Relaxed point defects in Ga2S2Sb (P3)

Each is one defect in a periodic cell, named by the atoms that it adds and removes. Nearby atoms may have rearranged, and its site needn't be the most stable one. Unless it was free, the lattice is the bulk crystal's, which may come from another functional.

One interstitial Sb atom (Ga72S72Sb37, charge -3), loosely relaxed in r2SCAN+rVV10:
181
Lattice="10.7065 6.1814 0 0 12.3628 0 0 0 34.8512" pbc="T T T"
Ga 1.82 3.079 1.225
Ga 0.007 6.192 1.228
Ga 3.587 6.166 1.229
Ga 7.144 6.191 1.228
Ga 1.794 9.243 1.227
Ga 8.932 9.243 1.228
Ga 5.388 9.26 1.227
Ga 0.018 12.347 1.229
Ga 7.155 12.347 1.23
Ga 3.576 12.373 1.228
Ga 5.363 15.424 1.229
Ga 8.956 15.442 1.226
S 0.04 2.047 2.298
S 1.792 5.149 2.296
S 5.371 5.119 2.295
S 3.608 8.228 2.299
S 1.803 11.301 2.293
S 5.36 11.331 2.297
S 8.941 11.3 2.294
S 7.177 14.409 2.299
S 8.93 17.512 2.297
S 0.022 8.232 2.355
S 7.161 8.231 2.355
S 3.591 14.412 2.355
Sb 9.502 8.242 5.745
Sb 2.417 4.111 5.763
Sb 5.948 6.234 5.77
Sb 2.352 8.248 5.758
Sb 5.976 10.297 5.76
Sb 2.366 12.406 5.759
Sb 9.513 12.401 5.762
Sb 5.936 14.424 5.753
Sb 9.545 16.48 5.762
Sb 1.165 2.088 7.378
Sb 4.793 4.141 7.378
Sb 1.191 6.164 7.371
Sb 8.336 6.173 7.373
Sb 4.73 8.279 7.38
Sb 1.209 10.327 7.385
Sb 8.354 10.316 7.372
Sb 4.752 12.349 7.367
Sb 8.311 14.451 7.382
S 0.014 4.173 10.823
S 3.549 4.207 10.785
S 7.142 4.154 10.822
S 5.348 7.206 10.787
S 1.831 7.269 10.819
S 3.589 10.336 10.823
S 7.141 10.384 10.787
S 5.42 13.427 10.785
S 8.939 13.411 10.823
S 1.84 1.066 10.851
S 8.935 7.287 10.851
S 10.698 16.514 10.863
Ga 0.037 2.115 11.916
Ga 3.668 2.149 11.871
Ga 1.786 5.209 11.925
Ga 5.35 5.175 11.918
Ga 8.908 5.207 11.915
Ga 0.021 8.238 11.919
Ga 3.609 8.28 11.923
Ga 7.08 8.323 11.872
Ga 1.808 11.364 11.922
Ga 5.366 11.379 11.915
Ga 8.932 11.365 11.925
Ga 7.163 14.461 11.922
Ga 0.034 2.121 14.339
Ga 3.615 2.12 14.276
Ga 8.898 5.201 14.334
Ga 0.011 8.273 14.346
Ga 7.122 8.284 14.277
Ga 1.832 11.384 14.344
Ga 1.792 5.203 14.366
Ga 5.354 5.18 14.358
Ga 3.601 8.285 14.366
Ga 5.372 11.375 14.357
Ga 8.934 11.367 14.366
Ga 7.149 14.464 14.361
S 1.833 1.09 15.414
S 0.016 4.16 15.447
S 3.579 4.154 15.429
S 7.15 4.164 15.443
S 5.377 7.249 15.431
S 1.804 7.263 15.444
S 8.929 7.274 15.406
S 3.591 10.346 15.448
S 7.144 10.322 15.423
S 0.014 10.385 15.442
S 5.368 13.442 15.426
S 8.939 13.427 15.443
Sb 10.693 6.194 17.419
S 1.756 5.132 19.39
S 5.326 5.115 19.412
S 3.55 8.236 19.414
S 7.099 8.217 19.389
S 10.677 8.177 19.397
S 1.756 11.284 19.408
S 5.312 11.308 19.408
S 8.891 11.296 19.39
S 3.539 14.393 19.392
S 7.112 14.402 19.411
S 10.677 14.397 19.389
S 8.851 17.469 19.44
Ga 3.542 4.093 20.474
Ga 1.761 7.192 20.468
Ga 5.322 7.185 20.481
Ga 8.857 7.186 20.496
Ga 7.091 10.279 20.473
Ga 10.685 10.288 20.491
Ga 1.793 13.349 20.499
Ga 5.331 13.376 20.479
Ga 8.901 13.353 20.469
Ga 10.665 16.438 20.495
Ga 3.561 10.276 20.561
Ga 7.07 16.432 20.567
Ga 3.53 4.099 22.912
Ga 1.762 7.196 22.909
Ga 5.331 7.176 22.922
Ga 8.886 7.198 22.917
Ga 7.081 10.282 22.914
Ga 10.676 10.318 22.916
Ga 1.785 13.341 22.917
Ga 8.908 13.343 22.91
Ga 5.333 13.388 22.917
Ga 10.663 16.445 22.918
Ga 3.619 10.23 22.969
Ga 7.032 16.41 22.972
S 1.756 5.149 24.012
S 8.859 5.13 23.984
S 7.104 8.224 24.016
S 10.705 8.223 23.971
S 1.761 11.267 23.99
S 8.865 11.286 24.019
S 7.142 14.347 24.046
S 3.544 14.406 24.014
S 10.678 14.386 24.011
S 5.275 5.128 24.053
S 3.554 8.167 24.051
S 5.346 11.357 24.051
Sb 2.373 4.119 27.47
Sb 5.95 6.188 27.48
Sb 2.361 8.25 27.482
Sb 9.507 8.241 27.472
Sb 5.943 10.298 27.473
Sb 2.369 12.37 27.472
Sb 9.513 12.371 27.473
Sb 5.929 14.424 27.481
Sb 9.506 16.484 27.467
Sb 1.187 2.063 29.088
Sb 4.741 4.129 29.097
Sb 1.181 6.179 29.1
Sb 8.323 6.181 29.097
Sb 4.756 8.242 29.094
Sb 1.163 10.311 29.095
Sb 8.315 10.302 29.086
Sb 4.743 12.357 29.096
Sb 8.326 14.428 29.086
S 0.019 8.221 32.52
S 7.157 8.219 32.522
S 3.588 14.401 32.521
S 0.005 2.042 32.579
S 1.813 5.12 32.576
S 5.384 5.142 32.582
S 3.575 8.222 32.58
S 1.816 11.323 32.582
S 5.382 11.301 32.578
S 8.953 11.323 32.582
S 7.143 14.403 32.582
S 8.95 17.482 32.576
Ga 1.809 3.061 33.647
Ga 0.026 6.179 33.647
Ga 7.163 6.178 33.649
Ga 5.378 9.242 33.649
Ga 1.781 9.251 33.648
Ga 8.918 9.251 33.648
Ga 3.594 12.36 33.648
Ga 5.348 15.432 33.648
Ga 8.947 15.424 33.649
Ga 3.588 6.161 33.654
Ga 0.019 12.343 33.653
Ga 7.157 12.343 33.655

One interstitial Sb atom (Ga72S72Sb37, charge -2, atomic moments summing to 0.6 μB), relaxed in r2SCAN+rVV10:
181
Lattice="10.7065 6.1814 0 0 12.3628 0 0 0 34.8512" pbc="T T T"
Ga 1.816 3.081 1.225
Ga 0.004 6.194 1.227
Ga 3.585 6.168 1.228
Ga 7.141 6.194 1.228
Ga 1.79 9.244 1.226
Ga 8.929 9.244 1.227
Ga 5.384 9.262 1.226
Ga 0.016 12.349 1.227
Ga 7.154 12.349 1.228
Ga 3.573 12.375 1.227
Ga 5.36 15.425 1.227
Ga 8.953 15.444 1.226
S 0.036 2.049 2.293
S 5.367 5.121 2.291
S 1.789 5.153 2.292
S 8.927 5.154 2.292
S 0.017 8.235 2.35
S 3.603 8.23 2.294
S 7.156 8.235 2.35
S 1.799 11.302 2.289
S 5.358 11.335 2.292
S 8.937 11.302 2.291
S 3.586 14.415 2.349
S 7.173 14.411 2.295
Sb 2.348 8.237 5.746
Sb 9.497 8.239 5.742
Sb 5.923 14.416 5.742
Sb 2.408 4.108 5.758
Sb 5.937 6.223 5.761
Sb 5.969 10.293 5.754
Sb 2.358 12.395 5.756
Sb 9.507 12.395 5.756
Sb 9.535 16.474 5.755
Sb 1.161 2.089 7.366
Sb 4.79 4.139 7.365
Sb 1.188 6.168 7.36
Sb 8.331 6.177 7.366
Sb 4.726 8.277 7.366
Sb 1.204 10.321 7.37
Sb 8.35 10.319 7.359
Sb 4.748 12.351 7.357
Sb 8.301 14.452 7.362
S 0.02 4.18 10.792
S 3.563 4.199 10.782
S 7.147 4.161 10.793
S 5.367 7.224 10.79
S 1.844 7.266 10.789
S 8.947 7.287 10.829
S -0.001 10.337 10.842
S 3.598 10.345 10.801
S 7.141 10.374 10.79
S 1.845 13.426 10.828
S 5.427 13.436 10.767
S 8.939 13.409 10.796
Ga 0.05 2.124 11.878
Ga 3.663 2.139 11.852
Ga 1.794 5.21 11.896
Ga 5.362 5.181 11.896
Ga 8.914 5.207 11.883
Ga 0.028 8.236 11.868
Ga 3.61 8.29 11.897
Ga 7.112 8.316 11.865
Ga 1.811 11.365 11.894
Ga 5.371 11.391 11.894
Ga 8.938 11.366 11.898
Ga 7.172 14.471 11.896
Ga 0.042 2.134 14.295
Ga 3.62 2.139 14.262
Ga 1.798 5.201 14.339
Ga 5.364 5.186 14.338
Ga 8.907 5.186 14.303
Ga 0.009 8.233 14.281
Ga 3.599 8.285 14.341
Ga 7.123 8.303 14.277
Ga 1.821 11.369 14.321
Ga 5.369 11.386 14.339
Ga 8.934 11.366 14.34
Ga 7.153 14.467 14.337
S 1.836 1.09 15.364
S 0.02 4.161 15.424
S 3.587 4.168 15.412
S 7.156 4.166 15.427
S 1.804 7.26 15.415
S 5.382 7.254 15.414
S 8.935 7.273 15.358
S 0.011 10.319 15.352
S 3.589 10.347 15.428
S 7.145 10.339 15.412
S 5.369 13.449 15.411
S 8.94 13.423 15.415
Sb 10.696 6.186 17.415
S 1.759 5.134 19.422
S 5.328 5.107 19.428
S 3.552 8.217 19.429
S 7.104 8.21 19.408
S 5.314 11.301 19.426
S 8.894 11.295 19.422
S 3.54 14.39 19.408
S 7.109 14.385 19.427
S 10.675 14.392 19.409
S 10.683 8.236 19.48
S 1.762 11.278 19.471
S 8.856 17.465 19.476
Ga 3.545 4.087 20.502
Ga 1.761 7.191 20.498
Ga 5.329 7.169 20.502
Ga 8.873 7.191 20.513
Ga 7.098 10.271 20.497
Ga 1.787 13.365 20.524
Ga 5.329 13.369 20.502
Ga 8.9 13.352 20.5
Ga 10.656 16.42 20.535
Ga 3.571 10.253 20.562
Ga 10.69 10.321 20.552
Ga 7.076 16.412 20.576
Ga 3.526 4.09 22.942
Ga 1.757 7.194 22.938
Ga 5.328 7.167 22.945
Ga 8.884 7.196 22.938
Ga 7.084 10.273 22.94
Ga 8.903 13.345 22.94
Ga 1.777 13.351 22.944
Ga 5.329 13.379 22.942
Ga 3.582 10.245 22.975
Ga 10.669 10.321 22.967
Ga 7.033 16.417 22.984
Ga 10.647 16.431 22.954
S 1.757 5.15 24.039
S 8.852 5.132 24.002
S 3.556 8.184 24.046
S 7.1 8.216 24.037
S 10.696 8.22 23.992
S 1.744 11.274 24.005
S 5.327 11.335 24.049
S 8.853 11.29 24.048
S 3.543 14.397 24.042
S 10.675 14.377 24.046
S 5.271 5.121 24.07
S 7.133 14.356 24.053
Sb 2.378 4.117 27.487
Sb 5.949 6.186 27.492
Sb 2.365 8.248 27.491
Sb 9.507 8.24 27.482
Sb 5.947 10.295 27.49
Sb 2.371 12.364 27.483
Sb 9.518 12.367 27.486
Sb 5.929 14.425 27.494
Sb 9.512 16.48 27.483
Sb 1.19 2.067 29.091
Sb 4.749 4.134 29.107
Sb 1.187 6.186 29.102
Sb 8.332 6.185 29.104
Sb 4.762 8.249 29.098
Sb 1.173 10.315 29.104
Sb 8.324 10.308 29.101
Sb 4.754 12.363 29.105
Sb 8.33 14.429 29.095
S 0.015 8.223 32.526
S 7.154 8.223 32.528
S 3.584 14.404 32.526
S 0.002 2.045 32.584
S 1.811 5.122 32.581
S 5.383 5.145 32.588
S 3.571 8.226 32.586
S 1.815 11.326 32.587
S 5.381 11.302 32.583
S 8.952 11.326 32.588
S 7.14 14.407 32.587
S 8.948 17.484 32.582
Ga 1.807 3.063 33.649
Ga 0.026 6.182 33.649
Ga 1.778 9.253 33.649
Ga 8.916 9.252 33.65
Ga 3.594 12.363 33.649
Ga 5.346 15.434 33.649
Ga 3.587 6.164 33.656
Ga 7.163 6.181 33.651
Ga 5.377 9.243 33.65
Ga 0.019 12.346 33.655
Ga 7.157 12.345 33.657
Ga 8.946 15.425 33.65

One interstitial S atom (Ga72S73Sb36, charge -2), loosely relaxed in r2SCAN+rVV10:
181
Lattice="10.7065 6.1814 0 0 12.3628 0 0 0 34.8512" pbc="T T T"
Ga 7.125 12.34 1.14
Ga 1.792 3.086 1.176
Ga 3.561 6.181 1.157
Ga 7.13 6.169 1.227
Ga 1.768 9.261 1.19
Ga 5.348 9.262 1.185
Ga 8.909 9.259 1.177
Ga 3.563 12.364 1.185
Ga 10.69 12.365 1.179
Ga 5.351 15.449 1.223
Ga 8.908 15.445 1.23
Ga 10.701 18.54 1.163
S 0.007 2.061 2.235
S 1.77 5.155 2.235
S 1.778 11.326 2.247
S 5.344 11.325 2.245
S 8.908 11.315 2.238
S 7.131 14.364 2.249
S 5.313 5.16 2.264
S 8.941 5.163 2.271
S 3.561 8.237 2.251
S 7.132 8.244 2.278
S 3.557 14.415 2.28
S 10.703 14.41 2.285
S 7.157 16.421 4.543
Sb 9.463 8.231 5.933
Sb 6.039 14.555 5.901
Sb 2.412 4.139 5.999
Sb 5.9 6.225 5.991
Sb 9.537 12.414 6.015
Sb 9.534 16.475 5.958
Sb 5.891 10.361 6.149
Sb 2.434 12.356 6.101
Sb 2.425 8.33 6.198
Sb 1.132 2.093 7.546
Sb 4.783 4.13 7.614
Sb 1.202 6.171 7.635
Sb 8.306 6.164 7.561
Sb 8.376 10.304 7.582
Sb 8.347 14.47 7.62
Sb 4.797 8.299 7.808
Sb 1.231 10.388 7.793
Sb 4.712 12.366 7.808
S 0.002 4.121 11.206
S 3.548 4.123 11.234
S 7.137 4.12 11.198
S 1.793 7.228 11.229
S 5.364 7.186 11.24
S 8.934 7.225 11.229
S 3.572 10.299 11.182
S 7.122 10.299 11.221
S 1.794 13.377 11.212
S 5.367 13.411 11.234
S 8.928 13.37 11.233
S 10.681 16.48 11.234
Ga 0.021 2.064 12.29
Ga 3.566 2.058 12.295
Ga 5.355 5.127 12.303
Ga 1.769 5.166 12.297
Ga 8.902 5.157 12.297
Ga 7.139 8.24 12.297
Ga 3.583 8.258 12.29
Ga 1.793 11.311 12.275
Ga 5.333 11.335 12.281
Ga 8.918 11.309 12.296
Ga 7.153 14.436 12.298
Ga 10.703 14.42 12.301
Ga 0.02 2.061 14.727
Ga 5.352 5.128 14.738
Ga 1.77 5.163 14.734
Ga 8.904 5.159 14.733
Ga -0.001 8.237 14.733
Ga 3.585 8.241 14.725
Ga 7.138 8.24 14.731
Ga 1.784 11.316 14.712
Ga 5.339 11.336 14.717
Ga 8.918 11.312 14.733
Ga 3.568 14.421 14.728
Ga 7.159 14.43 14.734
S 0 4.115 15.826
S 3.553 4.118 15.815
S 1.793 7.222 15.817
S 5.361 7.196 15.814
S 8.933 7.222 15.812
S 3.568 10.3 15.817
S 7.122 10.302 15.812
S 1.793 13.375 15.811
S 5.362 13.398 15.803
S 8.929 13.376 15.819
S 7.139 16.48 15.838
S 10.698 16.486 15.804
S 0.011 2.061 19.041
S 3.568 2.061 19.027
S 5.346 5.145 19.043
S 1.781 5.163 19.042
S 8.918 5.163 19.042
S 3.579 8.242 19.04
S 7.137 8.242 19.027
S 1.778 11.325 19.042
S 5.35 11.345 19.041
S 8.915 11.326 19.042
S 7.148 14.423 19.041
S 10.705 14.425 19.028
Ga 0.003 4.121 20.112
Ga 3.558 4.114 20.115
Ga 1.788 7.227 20.115
Ga 5.366 7.204 20.115
Ga 8.927 7.226 20.115
Ga 3.572 10.303 20.112
Ga 7.127 10.295 20.114
Ga 1.798 13.384 20.115
Ga 5.357 13.407 20.115
Ga 8.935 13.384 20.115
Ga 7.14 16.484 20.112
Ga 10.696 16.478 20.115
Ga 0.001 4.122 22.547
Ga 7.138 4.122 22.547
Ga 3.571 10.303 22.547
Ga 3.552 4.115 22.552
Ga 1.787 7.232 22.551
Ga 5.37 7.201 22.551
Ga 8.926 7.231 22.551
Ga 7.122 10.296 22.551
Ga 1.801 13.382 22.551
Ga 5.357 13.413 22.551
Ga 8.939 13.382 22.552
Ga 10.69 16.478 22.552
S 0.019 2.062 23.629
S 5.341 5.136 23.628
S 1.773 5.172 23.629
S 8.91 5.171 23.629
S 3.588 8.243 23.628
S 1.773 11.317 23.628
S 8.91 11.317 23.628
S 5.342 11.353 23.628
S 7.157 14.425 23.629
S 3.568 2.063 23.655
S 7.137 8.244 23.654
S 10.705 14.427 23.655
Sb 2.384 4.121 27.283
Sb 5.956 6.184 27.29
Sb 2.377 8.243 27.278
Sb 9.516 8.241 27.284
Sb 5.947 10.304 27.28
Sb 2.383 12.367 27.285
Sb 9.515 12.368 27.29
Sb 5.949 14.429 27.285
Sb 9.516 16.483 27.286
Sb 1.196 2.063 28.904
Sb 4.757 4.119 28.91
Sb 1.187 6.187 28.903
Sb 8.328 6.185 28.913
Sb 4.762 8.244 28.901
Sb 1.189 10.295 28.903
Sb 8.319 10.294 28.901
Sb 4.758 12.37 28.903
Sb 8.331 14.424 28.912
S 1.777 5.128 32.503
S 5.361 5.16 32.54
S 3.541 8.248 32.502
S 7.13 8.224 32.5
S 10.687 8.245 32.503
S 1.798 11.336 32.508
S 5.342 11.3 32.493
S 8.934 11.332 32.49
S 3.574 14.421 32.495
S 7.115 14.424 32.536
S 10.691 14.425 32.501
S 8.924 17.491 32.543
Ga 1.783 3.07 33.592
Ga 5.336 3.093 33.631
Ga 0.001 6.183 33.592
Ga 3.545 6.188 33.587
Ga 7.147 6.18 33.634
Ga 5.345 9.25 33.597
Ga 1.764 9.273 33.603
Ga 8.903 9.272 33.591
Ga 7.129 12.33 33.571
Ga 0.015 12.368 33.592
Ga 3.579 12.365 33.597
Ga 8.913 15.433 33.637

Ga in place of one S atom (Ga73S71Sb36, charge +1), loosely relaxed in r2SCAN+rVV10:
180
Lattice="10.7065 6.1814 0 0 12.3628 0 0 0 34.8512" pbc="T T T"
Ga 1.839 3.099 0.977
Ga 0.018 0.038 1.133
Ga 3.616 12.437 1.149
Ga 0.012 6.235 1.171
Ga 3.592 6.22 1.161
Ga 7.142 6.203 1.163
Ga 1.808 9.326 1.162
Ga 5.382 9.303 1.193
Ga 8.91 9.299 1.153
Ga 7.176 12.383 1.175
Ga 5.343 15.427 1.171
Ga 8.952 15.481 1.193
S 0.049 2.121 2.14
S 1.8 5.144 2.151
S 5.363 5.146 2.216
S 8.945 5.201 2.234
S 3.588 8.278 2.246
S 8.952 11.345 2.248
S 1.816 11.389 2.206
S 5.378 11.375 2.25
S 3.535 2.111 2.269
S 0.04 8.285 2.274
S 7.155 8.252 2.272
S 7.169 14.443 2.255
Sb 2.387 4.132 5.819
Sb 5.938 6.201 5.828
Sb 2.362 8.236 5.847
Sb 9.514 8.231 5.794
Sb 5.953 10.285 5.816
Sb 2.385 12.376 5.831
Sb 9.517 12.382 5.84
Sb 5.932 14.416 5.825
Sb 9.528 16.466 5.833
Sb 1.178 2.086 7.428
Sb 4.769 4.133 7.434
Sb 8.332 6.179 7.417
Sb 8.344 10.296 7.422
Sb 4.772 12.347 7.445
Sb 1.187 6.174 7.467
Sb 4.749 8.256 7.452
Sb 1.197 10.317 7.456
Sb 8.308 14.436 7.459
S 0.002 4.123 11.109
S 3.552 4.121 11.133
S 7.139 4.123 11.108
S 1.796 7.229 11.134
S 5.364 7.195 11.134
S 8.934 7.229 11.132
S 3.571 10.304 11.108
S 7.12 10.303 11.132
S 1.795 13.377 11.129
S 5.365 13.41 11.132
S 8.933 13.376 11.134
S 10.688 16.484 11.133
Ga 0.02 2.069 12.208
Ga 3.57 2.06 12.215
Ga 5.353 5.132 12.21
Ga 1.771 5.164 12.21
Ga 8.908 5.164 12.21
Ga 0.001 8.242 12.218
Ga 7.14 8.242 12.216
Ga 3.588 8.251 12.21
Ga 1.784 11.314 12.208
Ga 5.34 11.345 12.209
Ga 8.921 11.313 12.21
Ga 7.157 14.432 12.209
Ga 0.017 2.068 14.646
Ga 5.353 5.137 14.649
Ga 1.775 5.162 14.648
Ga 8.911 5.162 14.647
Ga 3.585 8.25 14.648
Ga 1.784 11.318 14.647
Ga 5.343 11.344 14.647
Ga 8.921 11.317 14.648
Ga 7.154 14.431 14.647
Ga 3.57 2.06 14.65
Ga 0.002 8.242 14.653
Ga 7.139 8.243 14.651
S 0.002 4.122 15.741
S 3.559 4.123 15.728
S 7.14 4.122 15.741
S 1.794 7.222 15.729
S 5.359 7.202 15.728
S 8.932 7.223 15.727
S 3.571 10.304 15.741
S 7.127 10.305 15.729
S 1.79 13.382 15.728
S 5.363 13.404 15.727
S 8.927 13.382 15.728
S 10.696 16.487 15.728
S 7.135 8.24 19.141
S 10.703 14.422 19.145
S 0.005 2.058 19.151
S 3.567 2.059 19.151
S 5.346 5.145 19.155
S 1.782 5.159 19.152
S 8.916 5.159 19.159
S 3.575 8.242 19.159
S 1.777 11.326 19.156
S 5.347 11.339 19.151
S 8.916 11.326 19.163
S 7.14 14.422 19.152
Ga 0.004 4.118 20.229
Ga 3.558 4.118 20.232
Ga 7.134 4.119 20.232
Ga 1.782 7.221 20.232
Ga 5.361 7.205 20.231
Ga 8.921 7.224 20.232
Ga 3.568 10.305 20.233
Ga 7.122 10.294 20.229
Ga 1.788 13.386 20.233
Ga 5.354 13.399 20.233
Ga 8.925 13.391 20.232
Ga 10.695 16.477 20.232
Ga 0.007 4.116 22.671
Ga 3.556 4.115 22.68
Ga 7.134 4.119 22.678
Ga 1.783 7.226 22.678
Ga 5.363 7.202 22.677
Ga 8.921 7.229 22.679
Ga 3.571 10.306 22.678
Ga 7.118 10.291 22.672
Ga 1.792 13.384 22.679
Ga 5.356 13.402 22.681
Ga 8.927 13.39 22.677
Ga 10.692 16.475 22.678
S 8.914 11.316 23.738
S 0.011 2.06 23.765
S 5.345 5.142 23.766
S 1.778 5.164 23.764
S 8.914 5.165 23.758
S 3.582 8.242 23.758
S 7.134 8.241 23.784
S 1.774 11.32 23.76
S 5.35 11.341 23.771
S 3.567 14.421 23.777
S 7.147 14.423 23.772
S 10.703 14.421 23.78
Sb 9.399 12.224 27.386
Sb 2.312 4 27.47
Sb 2.301 8.127 27.458
Sb 9.385 8.113 27.483
Sb 2.353 12.22 27.497
Sb 9.451 16.364 27.459
Sb 5.842 6.063 27.606
Sb 5.828 10.24 27.618
Sb 5.882 14.314 27.581
Sb 1.134 1.926 29.042
Sb 1.053 6.081 29.035
Sb 8.271 6.049 29.111
Sb 4.638 8.142 29.15
Sb 1.113 10.175 29.085
Sb 8.275 10.196 29.115
Sb 8.345 14.283 29.097
Sb 4.6 3.937 29.19
Sb 4.615 12.357 29.233
Ga 3.32 2.275 31.363
S 1.767 5.296 32.521
S 7.09 8.199 32.482
S 3.586 8.291 32.541
S 10.59 8.277 32.475
S 0.045 8.362 32.497
S 5.465 11.308 32.526
S 8.991 11.366 32.511
S 1.962 11.569 32.542
S 7.206 14.417 32.538
S 8.952 17.516 32.529
S 5.298 4.979 32.583
Ga 1.857 3.091 33.301
Ga 0.045 0.067 33.56
Ga 7.117 6.127 33.575
Ga 3.589 6.199 33.595
Ga 0.02 6.295 33.602
Ga 5.381 9.28 33.619
Ga 8.865 9.283 33.575
Ga 1.846 9.411 33.573
Ga 7.227 12.359 33.595
Ga 3.879 12.701 33.555
Ga 5.234 15.082 33.583
Ga 8.956 15.481 33.62

Ga in place of one S atom (Ga73S71Sb36, charge -1), loosely relaxed in r2SCAN+rVV10:
180
Lattice="10.7065 6.1814 0 0 12.3628 0 0 0 34.8512" pbc="T T T"
Ga 1.777 3.06 1.426
Ga 7.126 6.148 1.41
Ga 3.54 6.157 1.412
Ga 1.762 9.244 1.416
Ga 5.352 9.245 1.412
Ga 8.903 9.24 1.409
Ga 3.554 12.331 1.423
Ga 7.108 12.342 1.411
Ga 10.695 12.329 1.42
Ga 5.33 15.423 1.414
Ga 8.922 15.425 1.417
Ga 10.683 18.521 1.424
S 1.769 5.12 2.512
S 5.325 5.127 2.476
S 3.564 8.225 2.48
S 7.129 8.201 2.495
S 10.69 8.223 2.497
S 1.761 11.302 2.495
S 5.337 11.302 2.506
S 8.89 11.305 2.475
S 3.558 14.388 2.51
S 7.13 14.407 2.483
S 10.696 14.384 2.505
S 8.903 17.485 2.505
Sb 2.62 7.402 6.012
Sb 6.277 9.497 6.022
Sb 6.183 13.578 6.036
Sb 6.377 5.327 6.086
Sb 9.912 11.482 6.092
Sb 9.85 15.746 6.087
Sb 2.699 11.623 6.343
Sb 2.702 3.315 6.359
Sb 9.943 7.421 6.376
Sb 5.051 7.416 7.564
Sb 8.635 13.612 7.55
Sb 1.517 9.435 7.744
Sb 5.217 3.297 7.765
Sb 1.48 5.477 7.828
Sb 8.581 9.556 7.758
Sb 5.189 11.515 7.772
Sb 8.664 5.337 7.85
Sb 1.574 1.288 8.057
Ga 1.684 1.304 10.744
S 3.534 4.537 11.001
S 8.689 7.47 11.014
S 3.544 10.463 11.011
S 10.543 10.702 11.014
S 5.406 13.649 11.005
S 10.523 16.635 11.024
S 7.025 4.388 11.09
S 1.691 7.499 11.094
S 5.273 7.499 11.132
S 7.052 10.575 11.102
S 8.837 13.669 11.127
Ga 3.492 2.348 11.852
Ga 10.598 8.527 11.885
Ga 1.68 11.59 11.883
Ga 1.686 5.409 12.108
Ga 8.832 5.431 12.117
Ga 5.238 11.614 12.113
Ga 5.272 5.448 12.18
Ga 3.482 8.498 12.181
Ga 7.036 8.529 12.196
Ga 8.81 11.63 12.19
Ga 7.066 14.7 12.177
Ga 10.612 14.673 12.196
Ga 3.501 2.341 14.34
Ga 10.586 8.53 14.362
Ga 1.692 11.57 14.362
Ga 1.696 5.403 14.552
Ga 5.26 5.416 14.604
Ga 8.845 5.428 14.558
Ga 3.481 8.515 14.608
Ga 7.06 8.514 14.619
Ga 5.248 11.611 14.556
Ga 8.836 11.601 14.616
Ga 7.046 14.689 14.603
Ga 10.622 14.696 14.62
S 1.697 1.301 15.42
S 3.47 4.344 15.609
S 8.876 7.489 15.627
S 10.627 10.534 15.622
S 3.45 10.597 15.62
S 5.222 13.677 15.61
S 10.645 16.781 15.626
S 7.064 4.398 15.666
S 1.7 7.455 15.673
S 5.267 7.48 15.693
S 7.029 10.586 15.679
S 8.831 13.665 15.699
S 3.549 2.125 18.93
S 1.766 5.223 18.941
S 5.331 5.211 18.942
S 8.904 5.223 18.943
S 3.557 8.306 18.946
S 7.122 8.308 18.935
S 10.7 8.302 18.935
S 1.763 11.393 18.941
S 5.332 11.405 18.944
S 8.903 11.391 18.942
S 7.124 14.485 18.944
S 10.689 14.49 18.937
Ga 1.775 1.089 20.014
Ga 3.544 4.179 20.012
Ga 7.121 4.185 20.01
Ga 1.766 7.283 20.015
Ga 5.344 7.27 20.014
Ga 8.91 7.287 20.011
Ga 3.549 10.368 20.012
Ga 7.112 10.364 20.013
Ga 10.692 10.36 20.007
Ga 5.331 13.467 20.014
Ga 8.911 13.451 20.013
Ga 10.683 16.546 20.015
Ga 7.127 4.174 22.447
Ga 3.556 10.356 22.449
Ga 10.697 10.354 22.445
Ga 1.785 1.077 22.455
Ga 3.546 4.172 22.454
Ga 1.771 7.28 22.456
Ga 5.354 7.258 22.453
Ga 8.913 7.282 22.452
Ga 7.115 10.355 22.454
Ga 8.922 13.44 22.453
Ga 5.338 13.463 22.455
Ga 10.684 16.536 22.456
S 0.004 2.116 23.538
S 1.766 5.218 23.537
S 5.336 5.195 23.537
S 8.903 5.221 23.537
S 3.572 8.296 23.537
S 1.767 11.377 23.541
S 5.335 11.401 23.538
S 8.907 11.376 23.535
S 7.14 14.478 23.536
S 3.556 2.118 23.56
S 7.127 8.299 23.555
S 10.694 14.48 23.558
Sb 2.374 4.123 27.307
Sb 5.949 6.188 27.306
Sb 2.373 8.241 27.304
Sb 9.513 8.244 27.306
Sb 5.945 10.305 27.31
Sb 2.378 12.369 27.312
Sb 9.516 12.37 27.317
Sb 5.946 14.418 27.31
Sb 9.512 16.487 27.307
Sb 1.191 2.074 28.93
Sb 4.758 4.128 28.921
Sb 1.195 6.192 28.932
Sb 8.333 6.197 28.935
Sb 4.758 8.252 28.93
Sb 1.186 10.31 28.928
Sb 8.327 10.308 28.932
Sb 4.76 12.373 28.939
Sb 8.329 14.439 28.939
S 1.77 5.111 32.742
S 5.335 5.131 32.748
S 3.547 8.219 32.75
S 7.124 8.21 32.727
S 10.687 8.215 32.749
S 5.337 11.299 32.74
S 3.553 14.392 32.734
S 7.117 14.403 32.748
S 10.694 14.39 32.731
S 8.913 17.479 32.742
S 1.769 11.313 32.752
S 8.906 11.314 32.752
Ga 1.773 3.056 33.832
Ga 3.544 6.156 33.826
Ga 7.127 6.152 33.821
Ga 1.761 9.247 33.826
Ga 5.347 9.241 33.823
Ga 8.9 9.245 33.822
Ga 3.556 12.335 33.831
Ga 7.112 12.34 33.826
Ga 10.697 12.333 33.828
Ga 5.33 15.428 33.825
Ga 8.916 15.422 33.826
Ga 10.686 18.519 33.834
